Relaxed structures from a DFT study of the reaction SiH2Cl2(g) → SiHCl2* + H* (dissociative adsorption) at the two atoms of one dimer (bare Si and bare Si) on otherwise Br-covered Si(001)-2×1

They can include metastable forms and reference structures, such as a clean host or a free molecule. Learned potentials proposed many of the starting structures, and made any amorphous part.

A slab (Br14Cl2H34Si113), relaxed in r2SCAN+rVV10 with the first 64 atoms held:
163
Lattice="15.3748 0 0 0 15.3748 0 0 0 27.5" pbc="T T F"
H 1.922 0.789 6
H 5.766 0.789 6
H 9.609 0.789 6
H 13.453 0.789 6
H 1.922 3.055 6
H 5.766 3.055 6
H 9.609 3.055 6
H 13.453 3.055 6
H 1.922 4.633 6
H 5.766 4.633 6
H 9.609 4.633 6
H 13.453 4.633 6
H 1.922 6.899 6
H 5.766 6.899 6
H 9.609 6.899 6
H 13.453 6.899 6
H 1.922 8.476 6
H 5.766 8.476 6
H 9.609 8.476 6
H 13.453 8.476 6
H 1.922 10.742 6
H 5.766 10.742 6
H 9.609 10.742 6
H 13.453 10.742 6
H 1.922 12.32 6
H 5.766 12.32 6
H 9.609 12.32 6
H 13.453 12.32 6
H 1.922 14.586 6
H 5.766 14.586 6
H 9.609 14.586 6
H 13.453 14.586 6
Si 1.922 1.922 6.968
Si 5.766 1.922 6.968
Si 9.609 1.922 6.968
Si 13.453 1.922 6.968
Si 1.922 5.766 6.968
Si 5.766 5.766 6.968
Si 9.609 5.766 6.968
Si 13.453 5.766 6.968
Si 1.922 9.609 6.968
Si 5.766 9.609 6.968
Si 9.609 9.609 6.968
Si 13.453 9.609 6.968
Si 1.922 13.453 6.968
Si 5.766 13.453 6.968
Si 9.609 13.453 6.968
Si 13.453 13.453 6.968
Si 0 1.922 8.327
Si 3.844 1.922 8.327
Si 7.687 1.922 8.327
Si 11.531 1.922 8.327
Si 0 5.766 8.327
Si 3.844 5.766 8.327
Si 7.687 5.766 8.327
Si 11.531 5.766 8.327
Si 0 9.609 8.327
Si 3.844 9.609 8.327
Si 7.687 9.609 8.327
Si 11.531 9.609 8.327
Si 0 13.453 8.327
Si 3.844 13.453 8.327
Si 7.687 13.453 8.327
Si 11.531 13.453 8.327
Si 3.878 0 9.686
Si 7.662 0 9.687
Si 11.561 0 9.687
Si 15.344 0 9.683
Si 3.874 3.844 9.685
Si 7.655 3.842 9.681
Si 11.562 3.842 9.682
Si 15.338 3.845 9.687
Si 3.874 7.687 9.683
Si 7.661 7.687 9.681
Si 11.566 7.687 9.682
Si 15.342 7.687 9.682
Si 3.874 11.531 9.685
Si 7.655 11.533 9.681
Si 11.562 11.533 9.682
Si 15.338 11.53 9.687
Si 1.923 0 10.962
Si 9.612 0 10.977
Si 1.92 3.844 10.962
Si 9.607 3.836 10.955
Si 1.92 7.687 10.96
Si 9.612 7.687 10.957
Si 1.92 11.531 10.962
Si 9.608 11.538 10.955
Si 5.772 0 11.124
Si 13.454 0 11.12
Si 5.767 3.844 11.121
Si 13.446 3.852 11.129
Si 5.769 7.687 11.112
Si 13.456 7.687 11.121
Si 5.767 11.531 11.121
Si 13.446 11.523 11.128
Si 1.923 1.922 12.284
Si 9.615 1.927 12.295
Si 1.918 5.766 12.283
Si 9.641 5.758 12.268
Si 1.918 9.609 12.283
Si 9.641 9.616 12.268
Si 9.616 13.448 12.295
Si 1.923 13.453 12.284
Si 5.772 1.924 12.522
Si 13.454 1.923 12.517
Si 5.767 5.772 12.515
Si 13.426 5.775 12.53
Si 5.767 9.602 12.515
Si 13.426 9.6 12.53
Si 5.772 13.451 12.522
Si 13.454 13.452 12.517
Si 7.799 5.753 13.74
Si 7.799 9.622 13.74
Si 0.095 1.923 13.767
Si 3.753 1.921 13.764
Si 7.786 1.928 13.781
Si 11.447 1.93 13.779
Si 0.084 5.765 13.759
Si 3.748 5.769 13.764
Si 11.415 5.863 13.794
Si 11.415 9.512 13.793
Si 0.084 9.609 13.758
Si 3.748 9.606 13.765
Si 7.786 13.447 13.781
Si 11.447 13.444 13.779
Si 0.094 13.451 13.767
Si 3.753 13.454 13.764
Si 8.669 7.687 14.748
Si 0.715 0 14.974
Si 3.13 0 14.975
Si 8.409 0 14.983
Si 10.826 0 14.982
Si 0.717 3.847 14.973
Si 3.133 3.844 14.969
Si 8.441 3.855 14.971
Si 10.856 3.889 14.95
Si 0.693 7.687 14.97
Si 3.115 7.687 14.977
Si 0.717 11.527 14.973
Si 3.133 11.531 14.969
Si 8.441 11.519 14.971
Si 10.855 11.486 14.95
Si 10.993 7.688 15.27
Cl 7.6 7.687 16.89
Br 15.232 7.687 17.035
Br 3.86 0.001 17.075
Br 7.675 -0.001 17.083
Br 11.546 0.001 17.086
Br 15.356 -0.001 17.072
Br 0.013 3.841 17.081
Br 3.883 3.844 17.063
Br 7.714 3.934 17.085
Br 11.581 3.946 17.063
Br 3.892 7.688 17.07
Br 7.713 11.438 17.084
Br 11.579 11.429 17.064
Br 0.011 11.532 17.081
Br 3.882 11.533 17.063
H 9.955 6.414 18.058
H 9.955 8.947 18.072
Si 9.244 7.68 18.267
Cl 8.29 7.669 20.063

A slab (Br14Cl2H34Si113), relaxed in r2SCAN+rVV10 with the first 64 atoms held:
163
Lattice="15.3748 0 0 0 15.3748 0 0 0 27.5" pbc="T T F"
H 1.922 0.789 6
H 5.766 0.789 6
H 9.609 0.789 6
H 13.453 0.789 6
H 1.922 3.055 6
H 5.766 3.055 6
H 9.609 3.055 6
H 13.453 3.055 6
H 1.922 4.633 6
H 5.766 4.633 6
H 9.609 4.633 6
H 13.453 4.633 6
H 1.922 6.899 6
H 5.766 6.899 6
H 9.609 6.899 6
H 13.453 6.899 6
H 1.922 8.476 6
H 5.766 8.476 6
H 9.609 8.476 6
H 13.453 8.476 6
H 1.922 10.742 6
H 5.766 10.742 6
H 9.609 10.742 6
H 13.453 10.742 6
H 1.922 12.32 6
H 5.766 12.32 6
H 9.609 12.32 6
H 13.453 12.32 6
H 1.922 14.586 6
H 5.766 14.586 6
H 9.609 14.586 6
H 13.453 14.586 6
Si 1.922 1.922 6.968
Si 5.766 1.922 6.968
Si 9.609 1.922 6.968
Si 13.453 1.922 6.968
Si 1.922 5.766 6.968
Si 5.766 5.766 6.968
Si 9.609 5.766 6.968
Si 13.453 5.766 6.968
Si 1.922 9.609 6.968
Si 5.766 9.609 6.968
Si 9.609 9.609 6.968
Si 13.453 9.609 6.968
Si 1.922 13.453 6.968
Si 5.766 13.453 6.968
Si 9.609 13.453 6.968
Si 13.453 13.453 6.968
Si 0 1.922 8.327
Si 3.844 1.922 8.327
Si 7.687 1.922 8.327
Si 11.531 1.922 8.327
Si 0 5.766 8.327
Si 3.844 5.766 8.327
Si 7.687 5.766 8.327
Si 11.531 5.766 8.327
Si 0 9.609 8.327
Si 3.844 9.609 8.327
Si 7.687 9.609 8.327
Si 11.531 9.609 8.327
Si 0 13.453 8.327
Si 3.844 13.453 8.327
Si 7.687 13.453 8.327
Si 11.531 13.453 8.327
Si 3.878 0 9.686
Si 7.661 0 9.686
Si 11.562 0 9.686
Si 15.345 0 9.683
Si 3.875 3.844 9.686
Si 7.654 3.842 9.681
Si 11.561 3.842 9.682
Si 15.338 3.845 9.687
Si 3.874 7.687 9.684
Si 7.662 7.688 9.682
Si 11.566 7.687 9.682
Si 15.342 7.687 9.683
Si 3.875 11.53 9.685
Si 7.654 11.533 9.681
Si 11.563 11.533 9.681
Si 15.338 11.529 9.688
Si 1.923 0 10.963
Si 9.612 0.002 10.973
Si 1.92 3.843 10.962
Si 9.606 3.838 10.954
Si 1.921 7.687 10.961
Si 9.612 7.688 10.959
Si 1.921 11.53 10.962
Si 9.608 11.539 10.953
Si 5.771 0 11.122
Si 13.455 0 11.119
Si 5.767 3.846 11.123
Si 13.445 3.851 11.127
Si 5.77 7.687 11.114
Si 13.456 7.687 11.122
Si 5.767 11.528 11.123
Si 13.445 11.522 11.128
Si 1.923 1.922 12.284
Si 9.616 1.927 12.292
Si 1.919 5.765 12.284
Si 9.64 5.759 12.27
Si 1.92 9.608 12.284
Si 9.644 9.619 12.269
Si 9.616 13.45 12.289
Si 1.923 13.452 12.284
Si 5.772 1.924 12.521
Si 13.454 1.923 12.516
Si 5.769 5.774 12.521
Si 13.424 5.773 12.529
Si 5.769 9.6 12.52
Si 13.423 9.6 12.531
Si 5.771 13.45 12.521
Si 13.454 13.451 12.515
Si 7.802 5.755 13.749
Si 7.805 9.614 13.744
Si 0.094 1.923 13.767
Si 3.753 1.921 13.764
Si 7.786 1.928 13.777
Si 11.447 1.932 13.776
Si 0.081 5.763 13.755
Si 3.748 5.77 13.769
Si 11.413 5.862 13.795
Si 11.414 9.505 13.801
Si 0.082 9.61 13.755
Si 3.748 9.603 13.77
Si 7.787 13.45 13.775
Si 11.446 13.446 13.773
Si 0.094 13.451 13.767
Si 3.753 13.454 13.765
Si 8.697 7.685 14.747
Si 10.859 11.488 14.946
Si 0.714 0 14.974
Si 3.129 0 14.975
Si 8.411 0.001 14.979
Si 10.826 0.002 14.978
Si 0.716 3.847 14.973
Si 3.131 3.843 14.97
Si 8.441 3.851 14.973
Si 10.856 3.887 14.953
Si 0.682 7.686 14.966
Si 3.103 7.686 14.981
Si 0.716 11.526 14.972
Si 3.131 11.53 14.969
Si 8.443 11.521 14.959
Si 11.011 7.68 15.289
Cl 7.521 7.68 16.898
Br 15.207 7.684 17.025
Br 3.86 0.001 17.075
Br 11.547 0.01 17.082
Br 0.011 3.841 17.081
Br 3.879 3.841 17.065
Br 7.705 3.913 17.079
Br 11.58 3.944 17.061
Br 3.838 7.685 17.09
Br 0.015 11.528 17.082
Br 3.874 11.533 17.067
Br 7.684 11.468 17.073
Br 11.596 11.475 17.058
Br 7.675 15.37 17.079
Br 15.356 15.372 17.072
H 9.868 9.201 17.718
Si 8.9 8.328 18.385
Cl 9.779 6.683 19.159
H 8.011 8.95 19.378

A slab (Br14Cl2H34Si113), relaxed in r2SCAN+rVV10 with the first 64 atoms held:
163
Lattice="15.3748 0 0 0 15.3748 0 0 0 27.5" pbc="T T F"
H 1.922 0.789 6
H 5.766 0.789 6
H 9.609 0.789 6
H 13.453 0.789 6
H 1.922 3.055 6
H 5.766 3.055 6
H 9.609 3.055 6
H 13.453 3.055 6
H 1.922 4.633 6
H 5.766 4.633 6
H 9.609 4.633 6
H 13.453 4.633 6
H 1.922 6.899 6
H 5.766 6.899 6
H 9.609 6.899 6
H 13.453 6.899 6
H 1.922 8.476 6
H 5.766 8.476 6
H 9.609 8.476 6
H 13.453 8.476 6
H 1.922 10.742 6
H 5.766 10.742 6
H 9.609 10.742 6
H 13.453 10.742 6
H 1.922 12.32 6
H 5.766 12.32 6
H 9.609 12.32 6
H 13.453 12.32 6
H 1.922 14.586 6
H 5.766 14.586 6
H 9.609 14.586 6
H 13.453 14.586 6
Si 1.922 1.922 6.968
Si 5.766 1.922 6.968
Si 9.609 1.922 6.968
Si 13.453 1.922 6.968
Si 1.922 5.766 6.968
Si 5.766 5.766 6.968
Si 9.609 5.766 6.968
Si 13.453 5.766 6.968
Si 1.922 9.609 6.968
Si 5.766 9.609 6.968
Si 9.609 9.609 6.968
Si 13.453 9.609 6.968
Si 1.922 13.453 6.968
Si 5.766 13.453 6.968
Si 9.609 13.453 6.968
Si 13.453 13.453 6.968
Si 0 1.922 8.327
Si 3.844 1.922 8.327
Si 7.687 1.922 8.327
Si 11.531 1.922 8.327
Si 0 5.766 8.327
Si 3.844 5.766 8.327
Si 7.687 5.766 8.327
Si 11.531 5.766 8.327
Si 0 9.609 8.327
Si 3.844 9.609 8.327
Si 7.687 9.609 8.327
Si 11.531 9.609 8.327
Si 0 13.453 8.327
Si 3.844 13.453 8.327
Si 7.687 13.453 8.327
Si 11.531 13.453 8.327
Si 3.876 0 9.684
Si 7.661 0 9.686
Si 11.564 0 9.682
Si 15.345 0 9.684
Si 3.875 3.845 9.687
Si 7.654 3.842 9.68
Si 11.561 3.844 9.684
Si 15.337 3.845 9.686
Si 3.875 7.687 9.684
Si 7.663 7.687 9.683
Si 11.566 7.687 9.683
Si 15.341 7.687 9.683
Si 3.875 11.529 9.687
Si 7.654 11.533 9.68
Si 11.561 11.531 9.684
Si 15.338 11.53 9.686
Si 1.924 -0.001 10.963
Si 9.615 0.001 10.965
Si 1.919 3.842 10.961
Si 9.604 3.841 10.956
Si 1.921 7.686 10.96
Si 9.614 7.688 10.963
Si 1.92 11.531 10.961
Si 9.604 11.536 10.955
Si 5.768 0.001 11.119
Si 13.454 0 11.119
Si 5.77 3.847 11.123
Si 13.447 3.853 11.129
Si 5.77 7.687 11.115
Si 13.454 7.687 11.123
Si 5.77 11.527 11.124
Si 13.448 11.523 11.128
Si 1.923 1.921 12.285
Si 9.617 1.925 12.284
Si 1.918 5.764 12.28
Si 9.643 5.762 12.28
Si 1.918 9.608 12.281
Si 9.639 9.615 12.276
Si 1.924 13.451 12.285
Si 9.621 13.452 12.283
Si 5.769 1.923 12.519
Si 13.453 1.923 12.515
Si 5.772 5.776 12.522
Si 13.429 5.774 12.534
Si 5.771 9.599 12.523
Si 13.429 9.601 12.53
Si 5.766 13.452 12.517
Si 13.453 13.452 12.515
Si 0.093 1.921 13.765
Si 3.753 1.921 13.767
Si 7.787 1.924 13.765
Si 11.444 1.931 13.771
Si 0.087 5.769 13.761
Si 3.748 5.763 13.76
Si 7.801 5.756 13.766
Si 11.419 5.854 13.804
Si 11.418 9.521 13.795
Si 0.086 9.603 13.76
Si 3.747 9.608 13.763
Si 7.799 9.614 13.766
Si 3.752 13.45 13.77
Si 11.445 13.444 13.776
Si 0.093 13.453 13.763
Si 7.787 13.461 13.755
Si 8.737 7.684 14.739
Si 8.43 11.541 14.947
Si 0.715 0 14.975
Si 3.131 -0.001 14.976
Si 8.411 0.003 14.974
Si 10.826 0.001 14.975
Si 0.711 3.847 14.97
Si 3.126 3.843 14.973
Si 8.433 3.842 14.967
Si 10.85 3.878 14.961
Si 0.708 7.687 14.98
Si 3.132 7.684 14.968
Si 0.706 11.527 14.967
Si 3.121 11.527 14.976
Si 10.845 11.492 14.959
Si 11.04 7.693 15.275
H 7.984 7.658 16.463
Br 7.609 3.913 17.036
Br 4.005 7.674 17.02
Br 7.593 11.526 17.019
Br 7.681 0.014 17.075
Br 15.362 0 17.075
Br 3.833 3.841 17.08
Br 15.371 3.842 17.073
Br 11.587 3.877 17.064
Br 15.27 7.687 17.053
Br 11.527 11.436 17.085
Br 3.821 11.516 17.088
Br 15.342 11.534 17.063
Br 3.867 15.369 17.073
Br 11.55 15.358 17.076
H 9.431 9.231 17.657
Si 8.564 8.067 17.855
Cl 9.578 6.502 18.613
Cl 6.942 8.462 19.003
